Relaxed structures: P63/mmc C(0001) on P63/mmc Sr(0001)

3 cells of C(0001) on 1 of Sr(0001), with [01-10] along [11-20]; the film is strained by +0.5% and +0.5% in the plane and +0.3% along its normal. The learned potential PET-MAD placed the film on the substrate, for up to three pairs of terminations. DFT then relaxed up to 6 Å on each side of the interface, with the rest of the substrate held and the rest of the film rigid, and the same atoms of each slab alone.

The interface (C24Sr4), relaxed in r2SCAN+rVV10:
28
Lattice="4.2755 0 0 -2.1377 3.7027 0 0 0 38.4" pbc="T T F"
Sr 0.009 2.471 7.544
Sr 2.146 1.243 10.992
Sr 0.019 2.467 14.482
Sr 2.162 1.241 17.965
C 1.436 0.023 20.513
C 2.865 0.032 20.521
C -0.704 1.256 20.52
C 0.729 1.265 20.518
C -1.41 2.498 20.511
C 1.436 2.49 20.517
C 0.706 1.216 23.861
C 2.129 1.213 23.861
C -0.008 2.447 23.86
C 2.843 2.45 23.861
C 0.706 3.684 23.861
C 2.129 3.681 23.86
C 0.698 1.146 27.231
C 3.549 1.146 27.231
C 1.411 2.38 27.231
C 2.836 2.38 27.231
C -0.727 3.615 27.231
C 0.698 3.615 27.231
C 0.666 1.136 30.73
C 2.091 1.136 30.731
C -0.047 2.37 30.731
C 2.803 2.37 30.73
C 0.666 3.604 30.73
C 2.091 3.604 30.731

The strained slab of P63/mmc C(0001) alone (C24), relaxed in r2SCAN+rVV10:
24
Lattice="4.2755 0 0 -2.1377 3.7027 0 0 0 24" pbc="T T F"
C -0.695 1.206 6.807
C 0.728 1.203 6.807
C 1.443 2.44 6.806
C 2.866 2.437 6.807
C -0.695 3.675 6.807
C 0.728 3.671 6.806
C 0.039 0.01 10.27
C 2.891 0.012 10.27
C 0.753 1.246 10.27
C 2.177 1.244 10.27
C -1.384 2.481 10.269
C 0.039 2.478 10.269
C -0.659 1.227 13.737
C 0.766 1.227 13.738
C -1.372 2.461 13.738
C 1.479 2.461 13.737
C -0.659 3.695 13.737
C 0.766 3.695 13.738
C 0.733 1.216 17.237
C 2.159 1.216 17.237
C -1.404 2.451 17.237
C 0.021 2.451 17.237
C -2.117 3.685 17.237
C 0.733 3.685 17.237
